Relaxed structures from a DFT study of these cases:
- a 2-atom Al cluster on monolayer h-BN
- a single Al adatom on monolayer h-BN
- a 3-atom Al cluster on monolayer h-BN
- a 4-atom Al cluster on monolayer h-BN
- a 5-atom Al cluster on monolayer h-BN
- a 6-atom Al cluster on monolayer h-BN

They can include metastable forms and reference structures, such as a clean host or a free molecule. Learned potentials proposed many of the starting structures, and made any amorphous part.

A slab (AlB25N25, net moment 1 μB), relaxed in r2SCAN+rVV10:
51
Lattice="12.4975 0 0 6.2488 10.8232 0 0 0 18.5" pbc="T T F"
B 0.001 0.001 1.995
B 2.5 0 1.991
B 4.997 -0.001 1.996
B 10.001 -0.001 2.01
N 1.25 0.721 1.988
N 3.749 0.722 1.988
N 6.247 0.72 2.004
N 8.748 0.722 2.021
N 11.248 0.722 1.996
B 1.249 2.165 1.986
B 3.747 2.164 1.984
B 6.238 2.161 2.041
B 8.759 2.163 2.029
B 11.249 2.165 1.984
N 2.498 2.886 1.983
N 4.996 2.887 1.985
N 10 2.887 1.98
N 12.497 2.886 1.983
B 2.499 4.328 1.992
B 4.995 4.327 2.001
B 7.501 4.337 2.021
B 10.001 4.329 1.992
B 12.498 4.329 1.99
N 6.249 5.05 2.016
N 3.749 5.051 1.996
N 8.749 5.051 1.993
N 11.248 5.051 1.99
N 13.747 5.051 1.993
B 3.749 6.494 2.002
B 6.249 6.496 2.008
B 8.749 6.495 1.994
B 11.248 6.494 1.994
B 13.747 6.493 1.998
N 4.999 7.216 2.004
N 7.499 7.216 2.001
N 9.998 7.215 1.992
N 12.498 7.215 1.997
N 14.998 7.216 2.001
B 5 8.659 2.003
B 7.499 8.66 1.998
B 9.998 8.658 1.993
B 12.496 8.658 1.999
B 14.997 8.659 2.005
N 6.249 9.38 1.999
N 8.749 9.38 1.993
N 11.247 9.379 1.994
N 13.747 9.38 2.005
N 16.247 9.38 2.006
B 13.745 10.822 2.012
N 7.499 2.886 2.077
Al 7.433 2.675 4.885

A slab (AlB25N25, net moment 1 μB), relaxed in r2SCAN+rVV10:
51
Lattice="12.4975 0 0 6.2488 10.8232 0 0 0 18.5" pbc="T T F"
B 0 0.001 1.998
B 2.5 0 1.988
B 4.999 0 1.967
B 7.498 -0.001 1.971
B 9.998 0 1.99
N 1.25 0.722 1.996
N 3.749 0.722 1.977
N 6.248 0.72 1.963
N 8.749 0.721 1.981
N 11.248 0.722 1.998
B 1.25 2.164 2.001
B 3.749 2.164 1.989
B 6.247 2.162 1.976
B 8.745 2.162 1.997
B 11.249 2.163 2.01
N 2.499 2.886 1.996
N 4.998 2.886 1.99
N 7.497 2.881 1.979
N 9.997 2.887 2.023
N 12.497 2.886 2.01
B 2.499 4.329 1.998
B 4.996 4.327 2.006
B 10.007 4.324 2.048
B 12.5 4.329 2.009
N 3.748 5.051 1.999
N 6.247 5.051 2.03
N 11.247 5.051 2.022
N 13.747 5.051 1.997
B 3.749 6.493 1.998
B 6.247 6.495 2.023
B 11.249 6.498 1.995
B 13.748 6.494 1.99
N 4.999 7.215 2.002
N 7.498 7.217 2.031
N 10.002 7.219 1.975
N 12.498 7.216 1.981
N 14.997 7.215 1.989
B 4.999 8.659 1.998
B 7.499 8.662 2.006
B 10 8.661 1.973
B 12.498 8.659 1.97
B 14.997 8.659 1.983
N 6.249 9.381 1.999
N 8.749 9.381 1.989
N 11.249 9.381 1.962
N 13.748 9.38 1.971
N 16.247 9.38 1.989
B 7.489 4.317 2.071
N 8.747 5.051 2.128
B 8.754 6.508 2.069
Al 8.456 5.191 4.719

A slab (AlB25N25, net moment 1 μB), relaxed in r2SCAN+rVV10:
51
Lattice="12.4975 0 0 6.2488 10.8232 0 0 0 18.5" pbc="T T F"
B 2.502 0 1.974
B 4.999 0 1.971
B 7.496 0 1.976
N 1.254 0.723 1.972
N 3.75 0.722 1.966
N 6.248 0.722 1.968
N 8.744 0.723 1.977
B 1.253 2.164 1.993
B 3.75 2.164 1.974
B 6.248 2.164 1.976
B 8.745 2.164 1.998
B 11.248 2.175 2.042
N 2.5 2.887 1.983
N 4.999 2.887 1.976
N 7.498 2.887 1.986
N 9.998 2.885 2.022
N 12.498 2.886 2.017
B 2.5 4.329 1.992
B 4.999 4.329 1.988
B 7.498 4.329 1.995
B 9.998 4.331 2.012
B 12.498 4.331 2.009
N 3.749 5.051 1.992
N 6.249 5.051 1.994
N 8.749 5.051 2.001
N 11.248 5.051 2.011
N 13.747 5.051 1.998
B 3.749 6.494 1.999
B 6.25 6.494 2.001
B 8.749 6.494 2.001
B 11.248 6.495 2.002
B 13.747 6.494 1.998
N 4.999 7.215 2.004
N 7.499 7.215 2.002
N 9.998 7.215 1.998
N 12.497 7.215 1.997
N 14.996 7.215 1.999
B 4.999 8.656 2.019
B 7.502 8.657 2.006
B 9.999 8.659 1.99
B 12.497 8.659 1.989
B 14.994 8.657 2.003
N 6.25 9.379 2.026
N 8.749 9.38 1.989
N 11.248 9.38 1.979
N 13.747 9.38 1.989
N 16.246 9.378 2.021
N 11.248 0.721 2.111
B 6.263 10.821 2.055
B 16.232 10.821 2.059
Al 11.229 0.393 4.745

A slab (AlB25N25, net moment 1 μB), relaxed in PBEsol:
51
Lattice="12.5185 0 0 6.2592 10.8413 0 0 0 18.5311" pbc="T T F"
N 5.007 2.892 1.947
B 2.508 0.001 1.99
B 5.007 0 1.963
B 7.507 0.001 1.99
N 1.261 0.727 2.014
N 3.757 0.723 1.959
N 6.257 0.723 1.959
N 8.753 0.727 2.016
B 1.257 2.168 2.007
B 3.757 2.168 1.956
B 6.258 2.168 1.957
B 8.757 2.168 2.009
N 2.505 2.893 1.968
N 7.51 2.893 1.97
N 10.014 2.89 2.038
N 12.519 2.89 2.035
B 2.504 4.337 1.97
B 5.007 4.337 1.955
B 7.511 4.337 1.972
B 10.014 4.339 2.008
B 12.519 4.339 2.006
N 3.755 5.06 1.961
N 6.259 5.06 1.962
N 8.764 5.059 1.985
N 11.267 5.059 2.005
N 13.77 5.059 1.982
B 3.754 6.504 1.98
B 6.261 6.504 1.981
B 8.764 6.504 1.988
B 11.267 6.505 1.993
B 13.769 6.504 1.986
N 5.007 7.226 1.989
N 7.512 7.226 1.994
N 10.015 7.227 1.991
N 12.518 7.227 1.99
N 15.021 7.226 1.991
B 5.007 8.668 2.041
B 7.514 8.671 2.023
B 10.015 8.673 1.99
B 12.518 8.673 1.989
B 15.019 8.671 2.02
N 8.764 9.396 2.005
N 11.267 9.396 1.976
N 13.769 9.395 2.004
B 0.021 -0.001 2.137
B 9.994 -0.001 2.139
B 11.267 2.181 2.076
N 6.261 9.39 2.069
N 16.272 9.39 2.065
N 11.267 0.722 2.168
Al 11.259 0.17 4.534

A slab (AlB25N25, net moment 1 μB), relaxed in rev-vdW-DF2:
51
Lattice="12.5465 0 0 6.2732 10.8656 0 0 0 18.5725" pbc="T T F"
B 2.512 0.001 1.982
B 5.019 0 1.98
B 7.526 0.001 1.983
N 1.26 0.727 1.985
N 3.765 0.725 1.975
N 6.272 0.725 1.976
N 8.778 0.727 1.987
B 1.258 2.172 1.998
B 3.765 2.173 1.983
B 6.273 2.173 1.984
B 8.778 2.172 2
B 11.292 2.181 2.045
N 2.51 2.898 1.991
N 5.019 2.898 1.985
N 7.527 2.898 1.992
N 10.037 2.897 2.026
N 12.546 2.897 2.023
B 2.509 4.346 2
B 5.019 4.346 1.996
B 7.528 4.346 2.002
B 10.037 4.348 2.016
B 12.547 4.348 2.015
N 3.764 5.071 2.001
N 6.273 5.07 2.002
N 8.783 5.07 2.008
N 11.292 5.07 2.017
N 13.801 5.07 2.006
B 3.763 6.519 2.007
B 6.274 6.518 2.009
B 8.783 6.519 2.008
B 11.292 6.521 2.01
B 13.8 6.519 2.006
N 5.019 7.242 2.012
N 7.529 7.243 2.009
N 10.037 7.244 2.006
N 12.546 7.244 2.005
N 15.055 7.243 2.007
B 5.018 8.689 2.025
B 7.53 8.691 2.012
B 10.038 8.693 1.998
B 12.546 8.693 1.998
B 15.053 8.691 2.011
N 6.274 9.415 2.034
N 8.783 9.417 1.998
N 11.292 9.417 1.989
N 13.801 9.417 1.998
N 16.31 9.414 2.033
N 11.292 0.723 2.116
B 6.286 10.864 2.067
B 16.297 10.864 2.073
Al 11.325 0.296 4.76

A slab (Al2B25N25, net moment 2 μB), relaxed in r2SCAN+rVV10:
52
Lattice="12.4975 0 0 6.2488 10.8232 0 0 0 18.5" pbc="T T F"
B 9.997 -0.001 1.981
N 1.249 0.72 2.002
N 6.25 0.721 1.997
N 8.748 0.722 1.98
N 11.247 0.721 1.983
B 6.252 2.165 1.999
B 8.748 2.164 1.984
B 11.245 2.163 1.992
B 13.739 2.161 2.043
N 5.001 2.887 2.008
N 7.499 2.886 1.984
N 9.998 2.886 1.984
N 12.497 2.886 2.006
B 5.001 4.332 2.001
B 7.499 4.329 1.987
B 9.998 4.329 1.989
B 12.496 4.331 2.002
B 14.996 4.341 2.039
N 3.75 5.052 2.002
N 6.249 5.051 1.986
N 8.748 5.051 1.986
N 11.248 5.051 1.99
N 13.746 5.053 1.992
B 6.248 6.495 1.985
B 8.748 6.494 1.989
B 11.248 6.494 1.989
B 13.747 6.497 1.985
B 16.247 6.497 1.989
N 4.999 7.216 1.981
N 7.498 7.215 1.985
N 9.998 7.215 1.989
N 12.497 7.216 1.98
N 14.997 7.216 1.983
B 4.998 8.659 1.982
B 7.497 8.657 1.991
B 9.999 8.657 1.998
B 12.499 8.658 1.984
B 14.997 8.659 1.983
N 6.248 9.38 1.983
N 8.748 9.38 2.004
N 11.249 9.379 1.987
N 13.748 9.38 1.982
N 16.247 9.38 1.978
B 8.741 10.817 2.041
B 11.257 10.816 2.033
B 13.749 10.822 1.987
B 18.743 10.821 1.988
N 3.751 0.719 2.105
B 3.758 2.169 2.088
N 2.498 2.888 2.111
Al 2.497 3.022 4.936
Al 3.889 0.708 4.953

A slab (Al2B25N25, net moment 2 μB), relaxed in r2SCAN+rVV10:
52
Lattice="12.4975 0 0 6.2488 10.8232 0 0 0 18.5" pbc="T T F"
B 7.501 -0.001 1.988
B 9.997 -0.001 1.989
N 6.251 0.721 1.99
N 8.749 0.722 1.984
N 11.247 0.722 1.99
B 3.751 2.172 2.025
B 6.251 2.165 1.999
B 8.748 2.164 1.992
B 11.246 2.166 1.997
B 13.747 2.173 2.023
N 2.501 2.887 1.993
N 5 2.887 2.001
N 7.499 2.886 1.993
N 9.998 2.886 1.992
N 12.498 2.886 1.997
B 4.999 4.332 1.995
B 7.498 4.329 1.994
B 9.998 4.33 1.994
B 12.498 4.331 1.993
B 14.997 4.332 1.989
N 3.749 5.051 1.99
N 6.248 5.051 1.992
N 8.748 5.051 1.992
N 11.248 5.051 1.991
N 13.747 5.051 1.989
B 3.749 6.494 1.992
B 6.248 6.494 1.993
B 8.748 6.493 1.993
B 11.248 6.494 1.992
B 13.747 6.495 1.991
N 4.999 7.216 1.992
N 7.498 7.215 1.991
N 9.998 7.215 1.991
N 12.497 7.216 1.99
N 14.997 7.215 1.991
B 7.497 8.655 1.999
B 9.999 8.656 1.998
B 12.5 8.658 1.993
B 14.997 8.658 1.991
B 17.494 8.658 1.995
N 6.248 9.379 2.001
N 8.748 9.378 1.999
N 11.248 9.379 1.999
N 13.748 9.38 1.987
N 16.246 9.38 1.991
B 11.257 10.819 2.024
B 18.737 10.819 2.024
N 1.247 0.722 2.076
N 3.751 0.721 2.077
B 8.747 10.815 2.058
Al 3.851 0.648 4.984
Al 1.15 0.653 4.986

A slab (Al2B25N25, net moment 2 μB), relaxed in r2SCAN+rVV10:
52
Lattice="12.4975 0 0 6.2488 10.8232 0 0 0 18.5" pbc="T T F"
B 0 0 2.005
B 2.5 0 2.007
B 4.999 0 2.009
B 7.499 0.001 2.009
B 9.998 0 2.006
N 1.25 0.722 2.003
N 3.749 0.722 2.006
N 6.249 0.722 2.009
N 8.748 0.722 2.007
N 11.248 0.722 2.003
B 1.25 2.163 1.996
B 3.751 2.163 2.002
B 6.249 2.164 2.009
B 8.748 2.164 2.007
B 11.246 2.163 2
N 2.5 2.886 1.99
N 4.999 2.886 2.003
N 7.498 2.886 2.007
N 9.998 2.886 2.001
N 12.497 2.886 1.99
B 2.506 4.325 1.987
B 5.001 4.328 1.998
B 7.498 4.329 2.005
B 9.996 4.328 1.999
B 12.491 4.326 1.991
N 3.75 5.051 1.982
N 6.249 5.051 2.001
N 8.748 5.051 2.002
N 11.247 5.051 1.99
N 13.748 5.051 2.005
B 3.751 6.495 1.988
B 6.249 6.494 2
B 8.748 6.494 2.004
B 11.247 6.494 1.995
B 13.747 6.501 1.987
N 4.999 7.215 1.992
N 7.498 7.215 2.003
N 9.998 7.215 2.002
N 12.498 7.216 1.989
N 14.997 7.216 1.983
B 4.999 8.659 2
B 7.498 8.659 2.006
B 9.998 8.659 2.006
B 12.497 8.661 2.001
B 14.997 8.661 1.998
N 6.249 9.38 2.004
N 8.748 9.38 2.006
N 11.248 9.38 2.006
N 13.747 9.38 2.003
N 16.247 9.38 2.001
Al 13.945 5.178 5.02
Al 14.228 5.201 7.488

A slab (Al2B25N25, net moment 2 μB), relaxed in PBEsol:
52
Lattice="12.5185 0 0 6.2592 10.8413 0 0 0 18.5311" pbc="T T F"
B 7.514 -0.001 1.993
B 10.014 -0.001 1.97
N 1.248 0.721 2.006
N 6.262 0.723 2.024
N 8.763 0.723 1.973
N 11.266 0.723 1.97
B 6.264 2.17 2.013
B 8.763 2.168 1.972
B 11.264 2.167 1.982
N 5.013 2.894 2.04
N 7.512 2.891 1.975
N 10.015 2.891 1.968
N 12.517 2.891 2.012
B 5.011 4.34 2.014
B 7.512 4.337 1.972
B 10.014 4.336 1.971
B 12.517 4.339 2.005
N 3.757 5.061 2.024
N 6.26 5.06 1.975
N 8.763 5.059 1.964
N 11.266 5.059 1.978
N 13.768 5.062 2.007
B 3.756 6.508 1.994
B 6.259 6.506 1.971
B 8.763 6.505 1.97
B 11.267 6.505 1.978
B 13.77 6.508 1.99
N 5.008 7.228 1.973
N 7.511 7.228 1.966
N 10.015 7.227 1.976
N 12.519 7.227 1.976
N 15.022 7.228 1.988
B 5.006 8.673 1.969
B 7.508 8.671 1.98
B 10.016 8.67 2.001
B 12.521 8.671 1.988
B 15.023 8.673 1.981
N 6.259 9.395 1.969
N 8.762 9.395 2.008
N 11.268 9.392 2.004
N 13.771 9.396 1.987
N 16.274 9.396 1.97
B 18.774 10.839 1.977
B 13.758 2.163 2.066
N 2.499 2.894 2.15
B 15.02 4.352 2.077
B 8.752 10.833 2.065
B 11.279 10.831 2.077
N 3.756 0.717 2.151
B 3.767 2.175 2.16
Al 3.893 0.662 4.707
Al 2.553 3.005 4.73

A slab (Al2B25N25, net moment 2 μB), relaxed in rev-vdW-DF2:
52
Lattice="12.5465 0 0 6.2732 10.8656 0 0 0 18.5725" pbc="T T F"
B 7.53 -0.001 2
B 10.037 -0.001 1.995
N 1.253 0.724 2.001
N 6.274 0.724 2.008
N 8.783 0.724 1.994
N 11.291 0.724 1.993
B 6.276 2.174 2.006
B 8.783 2.173 1.995
B 11.29 2.172 1.998
B 13.793 2.17 2.042
N 5.021 2.899 2.015
N 7.528 2.897 1.994
N 10.037 2.897 1.994
N 12.546 2.897 2.008
B 5.021 4.349 2.007
B 7.528 4.346 1.996
B 10.037 4.346 1.997
B 12.545 4.348 2.004
B 15.054 4.357 2.042
N 3.765 5.072 2.009
N 6.273 5.071 1.995
N 8.783 5.071 1.996
N 11.292 5.071 1.997
N 13.8 5.072 1.998
B 3.764 6.521 2
B 6.273 6.52 1.995
B 8.783 6.519 1.997
B 11.292 6.519 1.996
B 13.801 6.521 1.994
N 5.019 7.244 1.994
N 7.528 7.244 1.994
N 10.037 7.244 1.996
N 12.547 7.244 1.99
N 15.056 7.244 1.998
B 5.018 8.692 1.995
B 7.526 8.691 1.998
B 10.038 8.691 2.003
B 12.548 8.691 1.994
B 15.056 8.693 1.998
N 6.273 9.417 1.993
N 8.782 9.416 2.007
N 11.293 9.415 1.996
N 13.802 9.417 1.997
N 16.31 9.417 1.994
B 8.775 10.86 2.041
B 11.301 10.859 2.041
B 18.817 10.864 1.993
N 3.765 0.721 2.104
B 3.772 2.178 2.089
N 2.507 2.899 2.106
Al 3.891 0.663 4.917
Al 2.512 3.031 4.929

A slab (Al2B25N25, net moment 2 μB), relaxed in PBEsol:
52
Lattice="12.5185 0 0 6.2592 10.8413 0 0 0 18.5311" pbc="T T F"
B 0 -0.001 2.001
B 2.504 -0.001 1.999
B 5.008 0 1.998
B 7.511 0.001 2.001
B 10.014 0 2.001
N 1.252 0.724 2
N 3.756 0.722 1.997
N 6.259 0.723 1.999
N 8.763 0.723 2.001
N 11.267 0.723 2.001
B 1.252 2.167 2.006
B 3.759 2.166 2
B 6.261 2.168 2.001
B 8.762 2.168 2.003
B 11.264 2.166 2.005
N 2.505 2.89 2.001
N 5.008 2.891 1.999
N 7.511 2.891 2
N 10.015 2.891 2.004
N 12.518 2.89 2.006
B 2.514 4.33 2.015
B 5.011 4.335 2.002
B 7.511 4.336 2.001
B 10.011 4.335 2.005
B 12.508 4.33 2.019
N 3.757 5.059 2.001
N 6.259 5.059 1.999
N 8.763 5.059 2.002
N 11.265 5.059 2.008
N 13.771 5.059 2.046
B 3.757 6.506 2.005
B 6.259 6.505 2
B 8.762 6.505 2.003
B 11.265 6.506 2.01
B 13.77 6.517 2.019
N 5.006 7.227 1.999
N 7.511 7.227 2
N 10.015 7.227 2.002
N 12.518 7.229 2.006
N 15.022 7.229 2.003
B 5.007 8.673 2
B 7.511 8.673 2.001
B 10.014 8.674 2.001
B 12.518 8.678 2.003
B 15.023 8.677 2.004
N 6.259 9.396 2
N 8.763 9.396 1.999
N 11.267 9.396 1.999
N 13.77 9.396 2.001
N 16.274 9.396 1.999
Al 13.801 5.096 4.748
Al 14.082 5.125 7.24

A slab (Al2B25N25, net moment 2 μB), relaxed in rev-vdW-DF2:
52
Lattice="12.5465 0 0 6.2732 10.8656 0 0 0 18.5725" pbc="T T F"
B 0 0 2.014
B 2.51 0 2.014
B 5.019 0 2.015
B 7.528 0.001 2.016
B 10.037 0 2.015
N 1.255 0.725 2.01
N 3.764 0.724 2.012
N 6.273 0.724 2.016
N 8.783 0.724 2.016
N 11.292 0.724 2.012
B 1.255 2.172 2.001
B 3.766 2.172 2.007
B 6.274 2.173 2.017
B 8.782 2.173 2.016
B 11.29 2.172 2.007
N 2.51 2.897 1.993
N 5.019 2.897 2.009
N 7.528 2.897 2.016
N 10.037 2.897 2.01
N 12.546 2.897 1.996
B 2.516 4.342 1.993
B 5.021 4.345 2.005
B 7.528 4.346 2.015
B 10.035 4.345 2.007
B 12.54 4.342 1.997
N 3.764 5.07 1.989
N 6.273 5.07 2.01
N 8.783 5.07 2.012
N 11.291 5.07 1.995
N 13.802 5.071 2.014
B 3.765 6.52 1.996
B 6.273 6.519 2.012
B 8.782 6.519 2.013
B 11.291 6.52 2.001
B 13.801 6.527 1.993
N 5.018 7.243 2.005
N 7.528 7.243 2.015
N 10.037 7.244 2.009
N 12.547 7.244 1.993
N 15.056 7.244 1.989
B 5.018 8.693 2.012
B 7.528 8.692 2.017
B 10.037 8.693 2.013
B 12.546 8.695 2.006
B 15.056 8.695 2.005
N 6.273 9.417 2.015
N 8.783 9.417 2.016
N 11.292 9.417 2.011
N 13.801 9.417 2.009
N 16.31 9.417 2.01
Al 13.957 5.16 4.996
Al 14.511 5.128 7.449

A slab (Al3B25N25, net moment 1 μB), relaxed in r2SCAN+rVV10:
53
Lattice="12.4975 0 0 6.2488 10.8232 0 0 0 18.5" pbc="T T F"
B 7.5 0 1.941
B 9.997 -0.001 1.938
N 8.748 0.722 1.921
B 14.998 8.66 1.94
N 13.747 9.38 1.927
N 16.247 9.38 1.916
B -0.001 0 1.997
B 2.499 0 2.023
B 5 0 2.001
N 1.25 0.722 2.018
N 3.749 0.722 2.02
N 6.249 0.721 1.981
N 11.247 0.721 1.976
B 1.25 2.165 2.021
B 3.749 2.165 2.022
B 6.249 2.164 1.999
B 8.748 2.164 1.972
B 11.247 2.164 1.997
N 2.499 2.886 2.026
N 4.999 2.886 2.019
N 7.499 2.886 1.999
N 9.998 2.886 1.998
N 12.497 2.886 2.018
B 2.5 4.329 2.021
B 4.999 4.329 2.022
B 7.498 4.329 2.02
B 9.998 4.329 2.02
B 12.498 4.329 2.022
N 3.749 5.051 2.018
N 6.249 5.051 2.026
N 8.748 5.051 2.027
N 11.248 5.051 2.026
N 13.747 5.051 2.018
B 3.749 6.494 1.997
B 6.248 6.494 2.02
B 8.748 6.494 2.03
B 11.248 6.494 2.021
B 13.748 6.494 1.999
N 4.999 7.216 1.998
N 7.498 7.215 2.027
N 9.998 7.215 2.028
N 12.498 7.216 2.001
N 14.997 7.216 1.977
B 7.498 8.659 2.02
B 9.998 8.659 2.022
B 12.498 8.659 1.975
B 17.495 8.659 1.97
N 6.248 9.38 1.998
N 8.748 9.38 2.027
N 11.248 9.38 2.002
Al 8.789 0.783 5.741
Al 13.885 9.359 5.681
Al 16.379 9.475 5.8

A slab (Al3B25N25, net moment 1 μB), relaxed in r2SCAN+rVV10:
53
Lattice="12.4975 0 0 6.2488 10.8232 0 0 0 18.5" pbc="T T F"
N 8.748 0.721 1.925
B 8.748 2.165 1.924
N 7.498 2.886 1.919
N 9.998 2.886 1.919
B 0 0 2.009
B 2.499 0 2.026
B 5 0 2.007
B 7.499 0.001 1.965
B 9.997 0.001 1.967
N 1.25 0.722 2.02
N 3.749 0.722 2.02
N 6.249 0.722 1.975
N 11.248 0.722 1.977
B 1.25 2.165 2.016
B 3.75 2.165 2.016
B 6.25 2.165 1.963
B 11.247 2.165 1.964
N 2.5 2.886 2.024
N 5 2.886 1.998
N 12.497 2.886 1.996
B 2.5 4.329 2.024
B 4.999 4.329 2.006
B 7.499 4.328 1.962
B 9.998 4.328 1.964
B 12.497 4.329 2.006
N 3.749 5.051 2.024
N 6.249 5.051 1.998
N 8.748 5.051 1.976
N 11.247 5.05 1.999
N 13.747 5.051 2.024
B 3.749 6.494 2.026
B 6.249 6.494 2.017
B 8.748 6.493 2.009
B 11.248 6.493 2.017
B 13.747 6.494 2.025
N 4.999 7.215 2.026
N 7.499 7.215 2.022
N 9.998 7.215 2.021
N 12.498 7.215 2.026
N 14.997 7.215 2.025
B 4.999 8.659 2.018
B 7.499 8.658 2.027
B 9.998 8.659 2.027
B 12.498 8.659 2.018
B 14.997 8.659 2.008
N 6.249 9.38 2.022
N 8.748 9.38 2.03
N 11.248 9.38 2.021
N 13.747 9.38 2
N 16.247 9.38 2.002
Al 8.231 0.881 5.716
Al 10.215 2.415 5.743
Al 7.868 3.361 5.715

A slab (Al3B25N25, net moment 1 μB), relaxed in r2SCAN+rVV10:
53
Lattice="12.4975 0 0 6.2488 10.8232 0 0 0 18.5" pbc="T T F"
B 5.001 0 2.005
B 7.499 0 2.008
N 1.25 0.722 1.986
N 3.75 0.722 1.992
N 6.249 0.722 2.008
N 8.748 0.722 1.999
N 11.247 0.721 1.971
B 1.254 2.167 1.972
B 3.752 2.165 1.99
B 6.25 2.164 2.008
B 8.748 2.164 2.001
B 11.244 2.162 1.98
N 2.501 2.886 1.972
N 5 2.886 2.002
N 7.499 2.886 2.007
N 9.999 2.886 1.99
N 12.498 2.886 1.982
B 2.501 4.33 1.991
B 4.999 4.329 2.008
B 7.498 4.329 2.011
B 9.998 4.33 1.999
B 12.499 4.334 1.988
N 3.749 5.051 2.004
N 6.249 5.05 2.013
N 8.749 5.051 2.008
N 11.248 5.051 1.994
N 13.748 5.052 1.992
B 3.749 6.494 2.011
B 6.248 6.493 2.014
B 8.748 6.494 2.011
B 11.248 6.495 2.006
B 13.747 6.496 2.005
N 4.999 7.216 2.012
N 7.498 7.215 2.011
N 9.998 7.215 2.01
N 12.497 7.216 2.009
N 14.997 7.216 2.01
B 7.498 8.657 2.004
B 9.998 8.658 2.007
B 12.498 8.659 2.011
B 14.996 8.659 2.01
B 17.495 8.658 2.006
N 6.248 9.38 1.997
N 8.748 9.38 1.998
N 11.247 9.38 2.009
N 13.747 9.38 2.009
N 16.246 9.379 2.003
B 8.753 10.821 1.991
B 16.245 10.822 1.993
B 18.742 10.821 1.984
Al 1.302 0.717 5.213
Al 12.484 2.91 5.217
Al 13.139 1.809 7.355

A slab (Al3B25N25, net moment 1 μB), relaxed in r2SCAN+rVV10:
53
Lattice="12.4975 0 0 6.2488 10.8232 0 0 0 18.5" pbc="T T F"
B 4.999 -0.001 2.002
N 1.25 0.721 1.999
N 3.749 0.721 2.002
N 6.249 0.721 1.997
N 8.748 0.721 1.985
N 11.248 0.721 1.974
B 1.254 2.162 1.999
B 3.75 2.164 2.001
B 6.247 2.164 1.997
B 8.744 2.162 1.991
B 11.249 2.159 1.985
N 2.499 2.886 1.996
N 4.999 2.886 2.001
N 7.498 2.886 1.992
N 9.999 2.886 2.001
N 12.497 2.886 2.001
B 2.5 4.329 2
B 4.999 4.329 2.007
B 7.498 4.33 2.002
B 9.998 4.335 1.992
B 12.497 4.334 1.99
N 3.749 5.05 2.007
N 6.249 5.051 2.009
N 8.749 5.051 1.997
N 11.248 5.052 1.979
N 13.747 5.051 1.993
B 3.749 6.494 2.01
B 6.249 6.494 2.013
B 8.748 6.496 2.006
B 11.248 6.497 1.997
B 13.747 6.496 2.002
N 4.999 7.215 2.012
N 7.498 7.215 2.012
N 9.998 7.216 2.003
N 12.498 7.216 2.001
N 14.997 7.215 2.007
B 4.999 8.658 2.008
B 7.499 8.659 2.011
B 9.998 8.659 2.007
B 12.497 8.659 2.004
B 14.997 8.659 2.004
N 6.249 9.38 2.006
N 8.748 9.38 2.008
N 11.248 9.38 2.004
N 13.748 9.38 2.001
N 16.247 9.38 2
B 6.25 10.821 1.996
B 8.749 10.822 2.004
B 13.746 10.822 1.996
B 16.247 10.821 1.989
Al 9.909 2.833 5.169
Al 12.434 3.231 5.253
Al 11.066 3.224 7.332

A slab (Al3B25N25, net moment 1 μB), relaxed in r2SCAN+rVV10:
53
Lattice="12.4975 0 0 6.2488 10.8232 0 0 0 18.5" pbc="T T F"
N 4.999 7.215 1.931
B 4.999 8.659 1.934
N 6.249 9.38 1.932
N 16.247 9.38 1.93
B 0 -0.001 1.969
B 2.499 0 2.007
B 4.999 0 2.023
B 7.499 0 2.008
N 1.25 0.722 1.998
N 3.749 0.721 2.023
N 6.249 0.721 2.023
N 8.749 0.721 2.001
N 11.248 0.722 1.979
B 1.25 2.164 2.013
B 3.749 2.165 2.023
B 6.249 2.165 2.024
B 8.748 2.164 2.015
B 11.248 2.164 2.006
N 2.5 2.886 2.021
N 4.999 2.886 2.023
N 7.499 2.886 2.023
N 9.998 2.886 2.017
N 12.497 2.886 2.016
B 2.5 4.329 2.014
B 4.999 4.329 2.007
B 7.498 4.329 2.015
B 9.998 4.329 2.022
B 12.498 4.329 2.021
N 3.749 5.051 2
N 6.248 5.051 2
N 8.748 5.051 2.018
N 11.248 5.051 2.024
N 13.747 5.051 2.016
B 3.75 6.495 1.969
B 6.248 6.495 1.969
B 8.748 6.494 2.008
B 11.248 6.494 2.022
B 13.748 6.494 2.005
N 7.498 7.216 1.981
N 9.998 7.215 2.018
N 12.498 7.215 2.016
N 14.997 7.215 1.976
B 7.497 8.659 1.97
B 9.998 8.658 2.015
B 12.498 8.659 2.014
B 14.998 8.658 1.968
N 8.748 9.38 2.001
N 11.247 9.38 2.023
N 13.748 9.38 2
B 16.247 10.822 1.969
Al 5.345 7.323 5.729
Al 6.037 9.75 5.737
Al 16.087 9.102 5.776

A slab (Al3B25N25, net moment 1 μB), relaxed in PBEsol:
53
Lattice="12.5185 0 0 6.2592 10.8413 0 0 0 18.5311" pbc="T T F"
N 5.007 7.227 1.947
N 6.26 9.396 1.944
N 16.274 9.396 1.943
B 2.503 0 2.008
B 5.007 0 2.021
B 7.512 0 2.009
N 1.252 0.723 2.003
N 3.755 0.723 2.02
N 6.259 0.723 2.021
N 8.763 0.723 2.004
N 11.267 0.723 1.986
B 1.252 2.168 2.015
B 3.756 2.168 2.021
B 6.259 2.168 2.021
B 8.763 2.168 2.015
B 11.267 2.168 2.008
N 2.504 2.891 2.021
N 5.007 2.891 2.021
N 7.511 2.891 2.022
N 10.015 2.891 2.017
N 12.518 2.891 2.017
B 2.504 4.337 2.015
B 5.007 4.337 2.009
B 7.511 4.337 2.016
B 10.015 4.336 2.021
B 12.519 4.337 2.02
N 3.756 5.059 2.004
N 6.259 5.059 2.005
N 8.763 5.059 2.018
N 11.267 5.059 2.023
N 13.77 5.059 2.017
B 3.756 6.506 1.979
B 6.258 6.506 1.981
B 8.763 6.505 2.01
B 11.267 6.505 2.021
B 13.771 6.505 2.008
N 7.511 7.228 1.989
N 10.015 7.228 2.018
N 12.518 7.227 2.017
N 15.022 7.227 1.986
B 5.007 8.673 1.953
B 7.51 8.673 1.978
B 10.015 8.673 2.015
B 12.519 8.673 2.015
B 15.024 8.673 1.979
N 8.763 9.396 2.003
N 11.267 9.396 2.022
N 13.771 9.396 2.004
B 6.259 10.84 1.979
B 16.275 10.84 1.978
Al 5.358 7.327 5.753
Al 16.119 9.106 5.802
Al 6.027 9.745 5.757
